Relaxed structures from a DFT study of interstitial H near the interface of Si4O5N2 on Si(001)

They can include metastable forms and reference structures, such as a clean host or a free molecule. Learned potentials proposed many of the starting structures, and made any amorphous part.

A periodic cell (H13N44O108Si308, charge +1), relaxed in HSE06:
473
Lattice="11.5491 11.5491 0 -11.5491 11.5491 0 -0.5436 -0.5228 28.8671" pbc="T T T"
O -0.648 7.288 0.144
O -0.625 18.824 0.164
O -8.239 11.348 0.343
O 0.428 11.339 0.322
O -11.146 11.352 0.317
O 3.405 11.19 0.504
Si -1.22 11.419 0.51
Si 10.313 11.417 0.52
Si -2.24 3.835 0.564
Si -6.597 11.322 0.628
Si 5.057 11.398 0.603
Si 2.216 15.119 0.639
Si -2.23 15.382 0.571
O 5.179 17.627 0.608
Si 2.198 3.567 0.657
Si -6.969 7.576 0.666
Si 5.219 14.914 0.793
Si -6.342 15.032 0.841
Si 4.308 7.811 0.897
Si -2.092 7.442 0.986
Si 2.039 7.506 1.011
H 6.818 8.666 0.96
Si -2.058 18.994 1.01
Si 2.284 19.127 1.034
O 5.364 6.615 1.09
Si -9.696 11.352 1.132
Si 1.874 11.317 1.16
O -5.981 8.134 1.83
Si 6.174 9.686 1.818
Si -1.965 13.334 1.821
Si 9.58 13.337 1.821
Si -2.03 9.574 1.95
Si 5.489 16.826 2.041
Si 1.808 17.062 2.036
Si -1.915 21.111 2.002
Si 1.749 5.461 2.082
Si -6.055 13.134 2.099
Si 5.511 13.114 2.115
Si -2.18 5.513 2.221
Si -9.693 13.375 2.236
Si 1.863 13.37 2.213
Si -6.046 16.925 2.184
Si -2.158 17.057 2.234
O 4.702 8.838 2.287
Si -6.014 9.713 2.309
Si 1.634 9.355 2.353
Si 1.849 20.968 2.388
Si -3.953 13.27 3.262
Si 7.608 13.264 3.265
Si -0.177 1.85 3.419
Si -4.15 5.604 3.433
Si -3.939 9.652 3.402
Si -0.168 13.393 3.406
Si -0.133 17.089 3.436
Si -0.185 5.526 3.465
Si 7.753 9.607 3.496
Si -4.096 17.115 3.509
Si 3.662 17.081 3.509
Si -0.15 20.988 3.546
Si 3.61 5.481 3.568
Si 3.555 9.249 3.612
Si -0.317 9.433 3.558
Si -7.832 13.247 3.628
Si 3.722 13.239 3.599
Si -7.844 9.542 3.757
Si -4.047 7.605 4.718
Si 7.51 15.188 4.741
Si -0.218 7.467 4.839
Si 7.538 7.566 4.774
Si 3.755 11.273 4.844
Si -0.173 11.434 4.782
Si 11.393 11.44 4.794
Si -3.95 11.483 4.822
Si 7.62 11.484 4.838
Si -4.021 15.152 4.784
Si -0.17 19.023 4.827
Si -0.176 3.672 4.889
Si -0.149 15.229 4.862
Si 3.719 15.192 4.913
Si 3.708 19.032 4.883
Si 3.663 7.384 4.964
Si -7.852 15.164 4.958
Si -7.884 11.427 5.057
Si 1.765 11.336 6.136
Si -2.136 3.678 6.184
Si -5.903 7.535 6.193
Si -2.155 7.512 6.163
Si 1.693 7.492 6.237
Si 5.649 7.524 6.212
Si -5.872 11.409 6.228
Si -2.054 11.436 6.199
Si 5.673 11.367 6.183
Si 9.511 11.435 6.207
Si -5.893 15.19 6.237
Si -2.1 15.219 6.187
Si 1.77 15.199 6.231
Si 5.656 15.195 6.215
Si -2.1 19.062 6.179
Si 1.753 19.054 6.199
Si 1.741 3.648 6.264
Si -9.857 11.421 6.262
Si -2.098 9.469 7.514
Si 1.724 9.455 7.532
Si 9.466 9.47 7.525
Si 1.78 13.248 7.538
Si 1.725 21.004 7.536
Si 1.73 1.751 7.636
Si -2.13 5.606 7.558
Si 1.739 5.585 7.61
Si -5.921 9.464 7.556
Si 5.628 9.457 7.559
Si -5.911 13.288 7.611
Si -2.073 13.316 7.589
Si 5.622 13.27 7.561
Si 9.465 13.323 7.589
Si -5.891 17.143 7.572
Si -2.105 17.149 7.561
Si 1.763 17.143 7.581
Si 5.656 17.151 7.554
Si -0.2 5.607 8.945
Si 3.704 5.611 8.929
Si -7.888 9.481 8.873
Si -4.002 9.474 8.913
Si -0.181 9.477 8.898
Si 3.659 9.476 8.872
Si 7.553 9.47 8.912
Si -7.859 13.281 8.934
Si -0.132 13.276 8.92
Si 3.692 13.271 8.904
Si 7.53 13.27 8.928
Si -0.17 17.154 8.934
Si 3.71 17.16 8.918
Si -0.17 21.02 8.911
Si -0.178 1.759 8.976
Si -4.016 5.606 8.957
Si -3.997 13.287 8.953
Si -3.999 17.157 8.957
Si 3.694 15.199 10.248
Si -4.029 3.649 10.265
Si -0.17 3.675 10.309
Si -7.88 7.58 10.252
Si -4.011 7.565 10.28
Si -0.164 7.576 10.267
Si 3.668 7.58 10.257
Si 7.543 7.564 10.281
Si -11.715 11.369 10.323
Si -7.882 11.361 10.292
Si -4.016 11.37 10.326
Si -0.16 11.369 10.312
Si 3.668 11.362 10.282
Si 7.529 11.368 10.322
Si -7.855 15.206 10.27
Si -4.014 15.21 10.28
Si -0.14 15.201 10.268
Si -0.159 19.117 10.272
Si -2.115 3.621 11.612
Si 1.779 3.645 11.641
Si -5.96 7.649 11.606
Si -2.078 7.597 11.622
Si 5.593 7.648 11.607
Si -5.939 15.218 11.63
Si -2.084 15.166 11.596
Si 1.786 15.188 11.629
Si 5.602 15.211 11.619
Si -2.074 19.142 11.624
Si 1.753 7.549 11.651
Si -9.778 11.365 11.693
Si -5.976 11.375 11.666
Si -2.082 11.381 11.68
Si 1.774 11.363 11.686
Si 5.571 11.372 11.662
Si 9.461 11.377 11.684
Si 1.758 19.096 11.653
Si -2.062 5.6 12.826
Si -6.007 5.678 12.83
Si 5.547 5.681 12.839
Si -2.049 17.142 12.82
Si 1.763 5.578 12.958
Si -5.978 13.295 13.018
Si -2.096 13.298 13.049
Si 5.568 13.293 13.014
Si 1.765 17.122 12.953
Si -2.102 1.746 13.055
Si -9.742 9.448 13.082
Si 1.808 9.449 13.078
Si -5.928 9.511 13.111
Si -2.095 9.483 13.072
Si 5.622 9.51 13.11
Si 9.453 9.479 13.074
Si -9.797 13.293 13.062
Si 1.755 13.292 13.055
Si -4.029 5.765 14.019
Si -4.018 17.308 14.018
Si -0.209 5.43 14.237
Si -0.205 16.98 14.239
Si 3.703 5.665 14.298
Si 3.703 17.21 14.294
Si -0.18 1.701 14.437
Si -0.147 9.411 14.395
Si -4.06 13.267 14.375
Si -0.178 13.252 14.433
Si 7.484 13.264 14.376
Si -7.87 13.354 14.434
Si 3.679 13.352 14.431
Si -0.149 20.959 14.399
Si 3.717 9.449 14.522
Si -7.832 9.451 14.524
Si -3.989 9.619 14.511
Si 7.561 9.614 14.512
Si -4.219 3.855 15.269
Si -4.218 15.404 15.273
Si -0.122 7.353 15.52
Si -0.123 18.901 15.525
Si -4.016 7.533 15.567
Si -4.011 19.077 15.568
Si 3.606 3.804 15.735
Si 3.607 15.351 15.734
Si -0.266 3.611 15.825
Si -11.734 11.308 15.805
Si -0.184 11.31 15.799
Si -7.816 11.443 15.813
Si 3.733 11.441 15.81
Si -0.27 15.161 15.823
Si -7.807 7.459 15.857
Si 3.744 7.46 15.86
Si -3.933 11.533 16.055
Si 7.619 11.529 16.054
Si -2.486 3.857 16.737
Si -2.489 15.406 16.746
Si -2.066 7.071 16.76
Si -5.93 15.991 16.778
Si 5.621 15.99 16.777
Si -2.065 18.618 16.77
Si -5.762 6.791 16.93
Si 5.789 6.791 16.933
Si 1.694 6.87 16.914
Si 1.694 18.42 16.914
Si -9.804 11.737 17.016
Si 1.745 11.738 17.01
H -9.823 13.236 17
H 1.729 13.238 16.994
Si 1.696 15.92 17.046
Si 1.7 4.368 17.054
Si -5.98 11.512 17.316
Si 5.572 11.508 17.309
N -2.265 5.423 17.407
N -2.269 16.97 17.419
Si -1.872 11.512 17.464
Si 9.677 11.51 17.471
O -3.258 2.75 17.753
O -3.264 14.3 17.762
O 1.393 7.837 18.215
O -6.202 10.119 18.211
O 5.354 10.12 18.211
O 1.394 19.379 18.221
O -5.52 15.498 18.323
O 6.037 15.498 18.32
N -1.797 7.635 18.395
O -2.078 10.232 18.437
O 9.467 10.232 18.445
N -5.913 12.895 18.43
N 5.639 12.898 18.415
N -1.803 19.183 18.405
O -1.314 1.112 18.531
O 1.975 3.71 18.54
O -5.258 6.979 18.485
O 6.293 6.981 18.488
O -1.315 12.664 18.524
O 1.961 15.268 18.535
Si -4.662 14.148 18.596
Si 6.894 14.146 18.587
Si -1.863 6.013 18.94
Si -1.872 17.563 18.953
Si 1.837 11.507 19.347
Si -2.169 8.941 19.403
Si -9.712 11.504 19.354
Si -2.172 20.491 19.414
O -0.433 5.455 19.456
O -0.444 17.005 19.47
O -8.138 8.674 19.573
O 3.413 8.678 19.567
Si -7.131 9.949 19.557
Si 4.42 9.953 19.553
N -7.999 11.453 19.617
N 3.551 11.457 19.603
Si 1.808 8.379 19.673
Si 1.805 19.923 19.679
Si -7.021 12.876 19.796
Si 4.528 12.882 19.775
N 1.036 1.493 19.941
Si -4.418 7.079 19.87
N 1.033 13.045 19.936
Si -4.424 18.632 19.878
Si -0.688 1.319 20.034
Si 1.911 3.046 20.021
N -3.755 8.681 20.001
N 7.791 8.683 20.013
N -10.368 9.992 20.037
N 1.184 9.996 20.033
Si -0.691 12.871 20.027
Si 1.904 14.6 20.013
N -3.075 5.942 20.121
O -4.162 13.878 20.101
O 7.398 13.867 20.089
N -3.083 17.496 20.135
N 3.466 14.085 20.547
N -8.08 14.078 20.572
O 1.349 7.111 20.665
O -1.176 9.03 20.735
O 1.341 18.659 20.674
O -1.178 20.581 20.746
Si 0.434 5.716 20.805
O -6.14 9.717 20.81
O 5.404 9.722 20.813
O -4.004 11.263 20.808
O 7.544 11.26 20.825
Si 0.426 17.264 20.817
O -1.411 2.486 20.905
H -5.418 6.858 20.917
H 6.12 6.865 20.922
O -0.943 11.541 20.897
O 10.609 11.54 20.906
O -1.415 14.038 20.897
O 1.311 4.307 20.957
O 1.306 15.855 20.96
Si -4.537 9.758 21.06
Si 7.006 9.756 21.073
Si -0.102 10.194 21.161
Si -4.516 12.749 21.23
Si 7.031 12.75 21.225
Si -0.099 21.742 21.171
N -6.194 12.724 21.345
N 5.352 12.733 21.326
Si -2.545 5.665 21.725
Si -2.557 17.216 21.741
N -0.81 5.898 22.018
Si 3.86 13.183 22.047
N -0.819 17.446 22.034
H -8.653 12.077 22.097
H 2.894 12.082 22.071
Si -7.682 13.173 22.076
O -2.916 4.171 22.213
O -2.923 15.718 22.219
Si -2.311 2.68 22.262
Si -2.309 14.23 22.259
O 7.966 13.231 22.45
O -3.572 13.221 22.451
O -3.47 6.702 22.561
O -4.23 9.284 22.591
O 7.305 9.277 22.604
O -3.49 18.245 22.583
O -11 10.376 22.66
O 0.539 10.374 22.654
Si -4.332 7.838 23.31
Si 7.205 7.837 23.335
O -5.922 7.471 23.363
O 5.613 7.485 23.417
O -1.415 2.449 23.578
O -7.614 13.613 23.648
O 3.914 13.634 23.614
O -1.401 14.006 23.568
H 1.274 4.805 23.701
Si -0.604 6.198 23.702
H 1.261 16.335 23.711
Si -0.61 17.738 23.72
O -0.77 7.78 24.058
Si 0.995 10.905 24.142
O -0.772 19.319 24.08
Si -10.552 10.903 24.153
H -4.484 4.413 24.314
N 0.845 5.501 24.295
O -8.329 8.123 24.339
N 0.838 17.034 24.305
O -1.91 5.57 24.449
O 3.222 8.132 24.372
O -9.057 11.521 24.385
O 2.495 11.513 24.356
H -4.503 15.961 24.372
O -1.923 17.119 24.468
O 0.024 0.553 24.607
O 0.031 12.109 24.604
Si 4.689 7.546 24.741
Si -6.848 7.552 24.685
Si -1.082 1.668 24.945
N -3.734 7.778 24.917
Si -7.975 12.616 24.922
Si 3.572 12.621 24.876
Si -1.074 13.227 24.938
N -3.753 19.325 24.945
N -4.449 4.985 25.144
N 0.862 9.506 25.12
N 0.869 21.049 25.124
N -4.454 16.54 25.198
Si -3.178 6.118 25.297
Si -0.659 8.773 25.337
O 4.92 11.848 25.34
Si -3.18 17.671 25.329
O -6.952 6.065 25.36
O 4.591 6.058 25.408
O -6.645 11.84 25.424
Si -0.648 20.316 25.356
Si -9.362 8.519 25.545
O -1.779 9.924 25.453
O 9.778 9.916 25.47
Si 2.171 8.526 25.559
O -2.343 12.484 25.618
O 9.204 12.47 25.633
N -6.184 8.654 25.83
Si 1.333 5.569 25.945
N 5.337 8.611 25.936
O -0.553 2.774 25.986
Si -4.503 8.86 26.04
N 7.257 10.566 26.029
O -0.548 14.332 25.982
Si 1.339 17.115 25.952
Si -5.82 5.182 26.142
Si 7.029 8.848 26.076
N -4.285 10.584 26.053
O 3.057 13.52 26.119
O 1.799 7.092 26.223
O -8.495 13.53 26.158
Si -5.819 16.74 26.198
O 1.806 18.639 26.212
Si -2.652 11.034 26.262
Si 8.89 11.018 26.268
O 2.468 4.493 26.356
O 2.469 16.033 26.368
Si 5.919 11.521 26.587
O -0.669 7.913 26.703
O -8.607 9.398 26.659
O 2.907 9.398 26.692
Si -5.637 11.496 26.663
O -0.662 19.464 26.725
N -6.454 15.267 26.808
N 5.099 15.261 26.77
N -2.691 6.171 26.924
N -0.006 5.257 26.991
Si -8.149 14.887 27.007
Si 3.409 14.865 26.988
N -0.002 16.81 26.997
N -2.693 17.729 26.954
Si -7.113 9.134 27.179
Si 4.394 9.175 27.243
O 6.476 12.896 27.235
Si -0.387 3.615 27.344
O -5.12 12.878 27.336
Si -0.388 15.17 27.344
O -5.26 6.056 27.401
Si -1.103 6.512 27.402
Si -1.095 18.063 27.424
O -5.283 17.612 27.478
O -4.098 8.397 27.55
O 7.462 8.402 27.579
N 5.055 10.656 27.827
Si -3.928 6.811 27.928
N -6.466 10.568 27.888
O -2.3 11.024 27.851
O 9.206 11.002 27.867
Si -5.474 14.349 27.939
Si 6.09 14.341 27.888
Si -3.925 18.365 27.972
O 0.747 2.845 28.192
O -7.193 7.933 28.236
O 0.737 14.396 28.195
O -1.628 3.598 28.348
O -1.637 15.149 28.337
O -4.09 3.436 28.456
H 1.183 7.179 28.46
O 4.246 8.134 28.484
O -4.092 14.984 28.48
H 1.219 18.835 28.545
N 3.205 14.574 28.709
N -8.352 14.688 28.745

A periodic cell (H13N44O108Si308, net moment 1 μB), relaxed in HSE06:
473
Lattice="11.5491 11.5491 0 -11.5491 11.5491 0 -0.5436 -0.5228 28.8671" pbc="T T T"
O -0.637 7.26 0.15
O -10.964 11.571 0.063
Si 10.498 11.655 0.12
O -0.676 18.918 0.179
O -8.175 11.335 0.341
O 0.393 11.327 0.332
H 10.004 10.278 0.412
O 3.307 11.288 0.361
Si -1.249 11.39 0.525
Si 2.176 3.559 0.629
Si -2.246 3.81 0.58
O 5.139 6.021 0.612
Si -6.544 11.246 0.638
Si -2.254 15.348 0.583
O 5.137 17.576 0.612
Si -6.988 7.536 0.674
Si 4.566 7.531 0.677
Si 4.949 11.238 0.652
Si 2.19 15.115 0.663
Si -6.378 14.833 0.823
Si 5.178 14.839 0.834
Si -2.076 7.421 0.991
Si 2.265 7.58 1.037
Si -2.12 18.951 1.034
Si 2.257 19.124 1.031
Si 1.845 11.333 1.146
Si -9.654 11.411 1.058
Si -1.979 13.308 1.83
Si 9.603 13.271 1.768
O -6.009 8.064 1.863
O 5.542 8.057 1.867
Si 1.78 5.513 2.026
Si -2.004 9.547 1.97
Si -6.046 13.011 2.141
Si 5.485 13.004 2.134
Si -6.097 16.774 2.051
Si 5.456 16.785 2.053
Si 1.787 17.066 2.05
Si -2.178 5.495 2.229
Si -9.691 13.387 2.239
Si 1.843 13.37 2.236
Si -2.179 17.012 2.241
Si 5.499 9.638 2.335
Si -6.019 9.653 2.307
Si -2.167 20.879 2.319
Si 1.757 21.007 2.312
Si 1.797 9.406 2.405
Si 7.602 13.212 3.237
Si -3.958 13.257 3.277
Si -0.188 1.831 3.398
Si -0.157 5.543 3.433
Si -4.163 5.58 3.424
Si -3.937 9.626 3.404
Si -0.188 13.395 3.422
Si -4.172 17.125 3.434
Si -0.156 17.094 3.444
Si 3.63 5.543 3.515
Si -0.23 9.435 3.531
Si 3.64 17.102 3.524
Si 7.474 9.553 3.594
Si -7.838 13.268 3.637
Si 3.7 13.26 3.637
Si -0.208 20.988 3.566
Si -7.916 9.572 3.703
Si 3.656 9.54 3.771
Si -4.058 7.586 4.715
Si 7.504 15.156 4.72
Si -0.207 7.477 4.824
Si 7.432 7.519 4.817
Si -0.192 11.434 4.792
Si 11.357 11.443 4.801
Si -3.971 11.464 4.824
Si -4.055 15.177 4.753
Si -0.188 19.022 4.844
Si -0.178 3.678 4.851
Si 3.675 7.485 4.898
Si 7.559 11.478 4.864
Si -7.852 15.222 4.926
Si -0.173 15.237 4.872
Si 3.697 15.22 4.923
Si 3.674 19.07 4.864
Si -7.92 11.434 5.045
Si 3.632 11.438 5.063
Si -2.153 7.514 6.145
Si -2.138 3.679 6.159
Si 1.737 3.663 6.236
Si 1.716 7.513 6.202
Si -5.927 7.55 6.175
Si -5.902 11.406 6.217
Si -2.078 11.431 6.199
Si 9.47 11.431 6.209
Si -5.913 15.203 6.23
Si -2.137 15.236 6.175
Si 1.746 15.217 6.246
Si 5.648 15.198 6.21
Si -2.149 19.061 6.16
Si 1.737 19.059 6.211
Si 5.582 7.497 6.259
Si -9.886 11.424 6.261
Si 1.659 11.422 6.262
Si 5.636 11.422 6.252
Si -2.136 5.609 7.541
Si -2.109 9.465 7.513
Si 1.703 9.461 7.541
Si 9.438 9.465 7.521
Si 5.641 17.162 7.539
Si 1.705 21.011 7.541
Si 1.718 1.768 7.62
Si 1.732 5.605 7.585
Si -5.938 9.468 7.552
Si 5.604 9.464 7.569
Si -5.934 13.294 7.595
Si -2.101 13.328 7.579
Si 1.716 13.316 7.621
Si 5.611 13.311 7.613
Si 9.448 13.331 7.58
Si -5.931 17.129 7.605
Si -2.129 17.16 7.558
Si 1.748 17.155 7.595
Si -4.025 5.621 8.941
Si -0.205 5.617 8.929
Si 3.67 5.603 8.945
Si -7.904 9.486 8.872
Si -4.015 9.48 8.909
Si -0.197 9.477 8.906
Si 3.638 9.486 8.882
Si 7.531 9.479 8.917
Si -7.877 13.289 8.925
Si -4.022 13.295 8.944
Si 3.667 13.295 8.934
Si 7.529 13.299 8.949
Si -0.194 17.167 8.937
Si 3.703 17.164 8.919
Si -0.195 21.025 8.907
Si -0.191 1.77 8.964
Si -0.192 13.319 8.965
Si -4.02 17.164 8.961
Si -7.888 7.584 10.249
Si -0.178 -0.17 10.314
Si -4.033 3.676 10.274
Si -0.179 3.686 10.299
Si -4.02 7.573 10.275
Si -0.178 7.578 10.27
Si 3.651 7.584 10.26
Si 7.528 7.572 10.284
Si -7.893 11.37 10.286
Si -4.028 11.379 10.321
Si -0.178 11.379 10.315
Si 3.653 11.373 10.292
Si 7.52 11.38 10.324
Si -7.877 15.203 10.279
Si -4.029 15.216 10.281
Si -0.175 15.234 10.302
Si 3.681 15.217 10.27
Si -0.175 19.127 10.274
Si -2.117 3.64 11.614
Si 1.761 3.646 11.645
Si -2.089 7.603 11.623
Si -5.967 7.656 11.603
Si 5.577 7.655 11.607
Si -5.953 15.225 11.629
Si -2.113 15.185 11.62
Si 1.769 15.203 11.641
Si 5.597 15.226 11.628
Si -2.088 19.149 11.627
Si 1.749 19.1 11.648
Si 1.74 7.555 11.656
Si -9.789 11.371 11.686
Si -5.986 11.384 11.661
Si -2.096 11.389 11.682
Si 1.758 11.374 11.69
Si 5.562 11.383 11.664
Si 9.453 11.388 11.683
Si -2.065 5.611 12.834
Si -6.012 5.691 12.837
Si 5.538 5.689 12.84
Si -2.066 17.158 12.838
Si 1.756 5.583 12.96
Si -5.984 13.303 13.016
Si 5.563 13.304 13.016
Si 1.755 17.134 12.961
Si -2.107 1.758 13.051
Si -9.744 9.453 13.071
Si -5.932 9.519 13.106
Si -2.102 9.491 13.072
Si 1.8 9.458 13.08
Si 5.614 9.518 13.109
Si 9.446 9.487 13.072
Si -9.807 13.295 13.062
Si -2.103 13.305 13.057
Si 1.747 13.301 13.061
Si -4.033 5.776 14.023
Si -4.033 17.323 14.03
Si -0.211 5.44 14.243
Si -0.212 16.987 14.247
Si 3.698 5.672 14.299
Si 3.696 17.22 14.299
Si -0.187 1.706 14.437
Si -0.153 9.422 14.396
Si -4.067 13.275 14.379
Si -0.181 13.259 14.441
Si 7.481 13.276 14.374
Si -7.876 13.36 14.43
Si 3.674 13.36 14.435
Si -0.149 20.957 14.385
Si -7.835 9.456 14.519
Si 3.713 9.457 14.525
Si -3.993 9.628 14.509
Si 7.554 9.621 14.51
Si -4.217 3.866 15.272
Si -4.217 15.413 15.278
Si -0.12 7.365 15.521
Si -0.122 18.908 15.528
Si -4.017 7.544 15.569
Si -4.015 19.089 15.58
Si 3.609 3.81 15.734
Si 3.609 15.36 15.738
Si -0.265 3.617 15.825
Si -11.73 11.301 15.789
Si -0.18 11.316 15.808
Si -7.813 11.448 15.806
Si 3.735 11.448 15.815
Si -0.263 15.166 15.832
Si -7.808 7.468 15.86
Si 3.744 7.467 15.863
Si 7.617 11.537 16.045
Si -3.927 11.54 16.054
Si -2.48 3.871 16.736
Si -2.481 15.415 16.745
Si -2.063 7.087 16.758
Si -5.928 15.995 16.784
Si 5.623 15.999 16.78
Si -2.062 18.628 16.773
Si -5.762 6.8 16.932
Si 5.79 6.795 16.944
Si 1.695 6.883 16.917
Si 1.695 18.426 16.92
Si 1.703 4.379 17.048
Si -9.803 11.736 17.003
Si 1.751 11.74 17.022
H -9.828 13.236 16.989
H 1.729 13.24 17.009
Si 1.706 15.922 17.06
Si -5.973 11.515 17.306
Si 5.577 11.516 17.312
N -2.255 5.437 17.404
Si 9.679 11.498 17.442
N -2.256 16.978 17.42
Si -1.864 11.524 17.472
O -3.25 2.761 17.751
O -3.253 14.306 17.759
O 1.4 7.846 18.222
O -6.192 10.121 18.203
O 5.365 10.125 18.215
O 1.393 19.388 18.224
O -5.511 15.5 18.328
O 6.041 15.504 18.324
N -1.786 7.653 18.391
O -2.076 10.248 18.45
O 9.455 10.235 18.435
N -5.902 12.9 18.419
N 5.648 12.903 18.422
N -1.79 19.189 18.408
O -1.287 1.105 18.481
O 1.99 3.725 18.533
O -5.253 6.991 18.485
O 6.301 6.975 18.498
O -1.298 12.674 18.532
O 1.99 15.264 18.546
Si -4.65 14.15 18.593
Si 6.902 14.153 18.585
Si -1.848 6.03 18.934
Si -1.85 17.567 18.953
Si -9.699 11.508 19.339
Si -2.159 8.952 19.408
Si 1.854 11.51 19.361
Si -2.169 20.498 19.41
O -0.417 5.475 19.452
Si -7.121 9.954 19.548
O -0.42 17.01 19.47
O -8.131 8.682 19.566
O 3.427 8.682 19.568
Si 4.435 9.956 19.559
N -7.987 11.459 19.602
N 3.569 11.461 19.618
Si 1.821 8.383 19.68
Si 1.812 19.932 19.68
Si -7.009 12.881 19.783
Si 4.551 12.884 19.795
N 1.056 1.501 19.913
Si -4.408 7.088 19.867
N 1.053 13.048 19.949
Si -4.407 18.622 19.884
Si -0.668 1.333 19.98
Si 1.927 3.054 20.011
N -3.746 8.688 20.006
N 7.8 8.676 20.017
N -10.358 10.003 20.036
Si -0.673 12.876 20.035
Si 1.931 14.599 20.028
N -3.061 5.96 20.11
N 1.201 10 20.051
O -4.145 13.87 20.094
O 7.412 13.869 20.082
N -3.06 17.488 20.135
N -8.065 14.085 20.561
N 3.49 14.08 20.576
O 1.366 7.115 20.671
O -1.164 9.037 20.74
O 1.357 18.666 20.676
O -1.176 20.607 20.741
O -1.398 2.531 20.795
Si 0.447 5.722 20.806
O -6.135 9.723 20.804
O 5.418 9.722 20.818
O -3.99 11.259 20.823
O 7.565 11.253 20.826
Si 0.448 17.266 20.82
H 6.142 6.847 20.931
H -5.408 6.861 20.913
O -0.927 11.545 20.902
O 10.623 11.572 20.881
O -1.397 14.04 20.908
O 1.324 4.311 20.95
O 1.331 15.859 20.964
Si -4.534 9.756 21.068
Si 7.02 9.752 21.078
Si -0.089 10.198 21.176
Si -4.504 12.748 21.228
Si 7.072 12.751 21.226
Si -0.096 21.768 21.16
N -6.183 12.723 21.329
N 5.39 12.736 21.34
Si -2.533 5.68 21.713
Si -2.528 17.208 21.74
N -0.798 5.901 22.018
N -0.792 17.434 22.038
H -8.65 12.084 22.075
H 2.933 12.067 22.091
Si -7.669 13.172 22.062
Si 3.899 13.168 22.076
Si -2.253 2.713 22.182
O -2.91 4.18 22.168
O -2.901 15.714 22.227
Si -2.293 14.224 22.271
O 8.056 13.234 22.414
O -3.467 6.705 22.548
O -3.565 13.225 22.451
O -4.246 9.273 22.598
O 7.32 9.275 22.609
O -3.451 18.25 22.57
O -11.011 10.394 22.654
O 0.542 10.381 22.672
Si -4.337 7.823 23.313
Si 7.235 7.827 23.331
O -1.246 2.537 23.429
O -5.923 7.44 23.37
O 5.649 7.443 23.385
O -7.583 13.595 23.635
O 3.971 13.595 23.648
O -1.389 13.984 23.579
H 1.254 4.743 23.708
Si -0.596 6.171 23.711
Si -0.588 17.724 23.729
H 1.244 16.274 23.767
O -0.746 7.749 24.086
Si -10.539 10.916 24.145
O -0.733 19.308 24.073
Si 1.01 10.898 24.166
H -4.486 4.379 24.34
N 0.847 5.456 24.296
N 0.849 17.013 24.331
O -1.92 5.547 24.431
O -8.326 8.098 24.352
O 3.245 8.098 24.354
O -9.029 11.498 24.351
O 2.512 11.504 24.37
H -4.465 15.946 24.357
O -1.906 17.111 24.468
O 0.07 0.597 24.597
O 0.056 12.109 24.639
Si -6.847 7.519 24.697
Si 4.724 7.527 24.709
Si -1.071 1.713 24.804
N -3.729 7.754 24.914
Si -7.954 12.592 24.903
Si 3.585 12.602 24.92
N -3.711 19.319 24.935
Si -1.061 13.222 24.962
N 0.89 9.487 25.127
N 0.878 21.064 25.12
N -4.448 4.959 25.165
O 9.099 12.492 25.161
N -4.433 16.521 25.185
Si -3.174 6.095 25.301
Si -3.164 17.659 25.332
Si -0.647 20.333 25.329
O -6.947 6.035 25.378
O 4.615 6.043 25.389
Si -0.631 8.753 25.358
O 9.778 9.941 25.364
O -6.635 11.807 25.419
O 4.902 11.82 25.448
Si -9.359 8.522 25.549
O -1.751 9.907 25.464
Si 2.202 8.496 25.551
O -2.324 12.464 25.634
N -6.175 8.62 25.836
N 5.392 8.633 25.848
Si 1.34 5.538 25.948
O -0.668 2.747 25.972
Si -4.493 8.833 26.038
N -4.27 10.554 26.029
Si 8.9 11.142 26.028
O -0.558 14.352 25.992
Si 1.33 17.118 25.985
Si 7.076 8.853 26.06
N 7.287 10.58 26.054
O -8.496 13.51 26.118
O 3.034 13.533 26.123
Si -5.816 5.153 26.17
O 1.803 7.065 26.203
Si -5.808 16.706 26.182
O 1.781 18.651 26.218
Si -2.641 11.009 26.268
O 2.474 4.467 26.374
O 2.462 16.045 26.421
O -0.65 7.902 26.727
O -8.59 9.384 26.665
O 2.961 9.358 26.674
Si -5.616 11.464 26.651
Si 5.922 11.475 26.679
O -0.692 19.507 26.716
N -6.449 15.235 26.802
N 5.092 15.238 26.808
N -2.679 6.162 26.922
N -0.012 5.231 26.977
Si -8.144 14.843 27.004
Si 3.396 14.857 27.021
N -0.019 16.836 27.03
N -2.684 17.731 26.958
Si -7.097 9.102 27.188
Si 4.457 9.099 27.197
Si -0.432 3.593 27.324
O -5.081 12.85 27.296
O 6.463 12.859 27.317
O -5.25 6.035 27.421
Si -1.089 6.496 27.412
Si -0.416 15.19 27.362
O -5.254 17.591 27.436
Si -1.104 18.11 27.445
O -4.09 8.378 27.549
O 9.448 11.534 27.505
O 7.461 8.397 27.575
Si -3.914 6.794 27.936
N -6.426 10.531 27.887
N 5.099 10.535 27.906
O -2.327 10.997 27.862
Si -5.484 14.298 27.934
Si 6.065 14.314 27.944
Si -3.929 18.359 27.961
O 0.706 2.828 28.17
O 0.705 14.416 28.218
O -1.666 3.602 28.335
O -7.188 7.903 28.25
O 4.376 7.898 28.257
O -1.681 15.149 28.333
O -4.123 3.424 28.508
H 1.207 7.293 28.546
O -4.13 14.958 28.513
H 1.211 18.786 28.528
N -8.374 14.54 28.717
N 3.179 14.541 28.733
